Relaxed surfaces of CNTi4 (Imma)

Miller indices refer to the conventional cell with roughly a = 6.0 Å, b = 6.0 Å, c = 8.5 Å. A slab's termination, or an adsorbate's site, needn't be the most stable one. Unless it was free, the lattice is the bulk crystal's, which may come from another functional.

A (001) slab (6 C, 6 N and 24 Ti atoms, net moment 1.5 μB), relaxed in r2SCAN with the first 12 atoms held:
36
Lattice="5.9983 0 0 0 6.0357 0 0 0 25.4286" pbc="T T F"
Ti 1.543 4.527 11.607
Ti 4.455 4.527 11.607
C 2.999 0 11.655
Ti 1.543 1.509 11.703
Ti 4.455 1.509 11.703
C 2.999 3.018 11.655
Ti 2.999 0.071 13.746
Ti 2.999 2.947 13.746
Ti 0 0.071 13.822
N 1.5 1.509 13.784
N 4.499 1.509 13.784
Ti 0 2.947 13.822
C 0 0 7.301
C 0 3.018 7.301
Ti 1.419 1.509 7.522
Ti 4.58 1.509 7.522
Ti 1.413 4.527 7.506
Ti 4.585 4.527 7.506
Ti 0 3.054 9.491
N 1.488 4.527 9.55
N 4.51 4.527 9.55
Ti 0 6 9.491
Ti 2.999 3.099 9.551
Ti 2.999 5.955 9.551
Ti 1.453 1.509 15.889
Ti 4.546 1.509 15.889
C 0 3.031 15.879
Ti 1.489 4.527 15.943
Ti 4.509 4.527 15.943
C 0 6.023 15.879
Ti 0 3.134 17.932
Ti 2.999 3.117 17.885
Ti 0 5.92 17.932
Ti 2.999 5.936 17.885
N 1.497 4.527 18.125
N 4.501 4.527 18.125

A (110) slab (6 C, 6 N and 24 Ti atoms, net moment 2.3 μB), relaxed in r2SCAN:
36
Lattice="6.0187 0 0 -0.0034 6.0187 0 0 0 25.4369" pbc="T T F"
N 2.997 6.011 7.329
C 6.002 6.012 7.289
Ti 1.506 1.409 7.538
Ti 4.491 1.391 7.526
Ti 1.503 4.606 7.544
Ti 4.487 4.609 7.484
Ti 5.993 0.002 9.494
Ti 3.056 2.984 9.534
C 4.504 4.514 9.549
Ti 3.028 6.017 9.505
N 4.506 1.481 9.561
Ti 5.936 2.987 9.552
Ti 4.506 1.558 11.603
C 2.987 2.989 11.649
N 6 2.989 11.65
Ti 4.508 4.427 11.62
Ti 1.47 1.544 11.687
Ti 1.473 4.429 11.699
Ti 0.037 2.992 13.738
Ti 2.922 2.996 13.75
C 1.478 1.478 13.788
N 1.476 4.484 13.787
Ti 0.037 5.976 13.817
Ti 2.906 5.979 13.834
Ti 1.482 1.41 15.903
Ti 4.468 1.435 15.932
Ti 1.477 4.548 15.885
Ti 4.463 4.493 15.943
N 2.983 5.979 15.876
C 5.968 5.979 15.888
Ti 3.057 2.96 17.899
Ti 5.878 2.962 17.893
Ti 3.072 5.994 17.911
Ti 5.874 5.996 17.953
N 4.475 1.467 18.108
C 4.472 4.48 18.148

A (101) slab (6 C, 6 N and 24 Ti atoms, net moment 5.6 μB), relaxed in r2SCAN with the first 12 atoms held:
36
Lattice="6.0187 0 0 -2.9923 5.2221 0 0 0 28.1769" pbc="T T F"
N 1.515 0.866 12.254
Ti 0.074 0.04 13.501
Ti 2.965 0.026 13.487
Ti 1.515 2.527 13.501
Ti -1.473 2.598 13.543
N 0.02 1.732 14.705
C 3.03 1.732 14.705
C -1.476 4.343 14.705
Ti 1.514 0.867 15.868
Ti 4.544 0.937 15.909
Ti -0.033 3.425 15.909
Ti 3.095 3.439 15.923
N 1.497 4.364 7.551
Ti 2.914 3.544 8.538
Ti 4.499 0.75 8.573
Ti 0.107 3.557 8.573
Ti 1.511 0.868 8.7
N 3.01 0 9.796
C 1.515 2.617 9.793
C 3.022 5.218 9.793
Ti 0.057 1.711 11.025
Ti 2.966 1.699 11.013
Ti -1.478 4.415 11.013
Ti 1.512 4.356 11.016
N -1.474 2.598 17.154
Ti -0.019 1.755 18.393
Ti 3.102 1.77 18.402
Ti -1.472 4.262 18.402
Ti 1.558 4.329 18.444
C 4.542 0.85 19.62
C 0.042 3.47 19.62
N 3.053 3.463 19.611
Ti -1.48 2.602 20.736
Ti 1.561 2.672 20.784
Ti 0.142 5.15 20.838
Ti 2.997 5.151 20.784

A (211) slab (8 C, 8 N and 32 Ti atoms, net moment 8.6 μB), relaxed in r2SCAN with the first 17 atoms held:
48
Lattice="6.0187 0 0 2.9957 9.9973 0 0 0 25.6048" pbc="T T F"
C 0 0 11.192
Ti 1.443 1.391 11.791
Ti 4.571 1.386 11.81
Ti 2.994 6.438 11.814
Ti 6.025 6.397 11.884
N 6.02 2.723 12.473
C 4.509 7.722 12.473
N 7.518 7.722 12.473
Ti 1.452 4.061 13.136
Ti 2.993 9.046 13.062
Ti 6.023 9.006 13.132
Ti 4.579 4.055 13.155
C 6.022 5.446 13.754
Ti 3.033 1.847 14.446
Ti 6.021 1.887 14.375
Ti 4.574 6.832 14.371
Ti 7.465 6.838 14.352
N 2.979 2.063 7.522
Ti 1.593 3.231 8.125
Ti 4.383 3.236 8.08
C 2.99 4.663 8.565
Ti 2.988 1.072 9.17
Ti 6.014 0.999 9.374
Ti 4.409 5.902 9.402
Ti 7.591 5.909 9.39
N 2.994 7.309 9.84
N 1.503 2.283 9.915
C 4.492 2.289 9.91
Ti 6.021 3.592 10.565
Ti 2.988 3.683 10.572
Ti 4.418 8.579 10.555
Ti 7.594 8.572 10.583
N 6.028 8.176 15.006
C 1.515 3.184 15.065
N 4.527 3.189 15.058
Ti 3.026 4.509 15.621
Ti 6.018 4.501 15.605
Ti 4.555 9.489 15.688
Ti 7.508 9.488 15.698
C 3.029 0.886 16.317
Ti 1.594 2.262 16.931
Ti 4.478 2.256 16.89
Ti 3.027 7.306 16.89
Ti 6.016 7.328 16.868
N 4.531 8.491 17.632
C 7.52 8.481 17.671
Ti 3.036 9.844 18.02
Ti 6.005 9.817 18.087
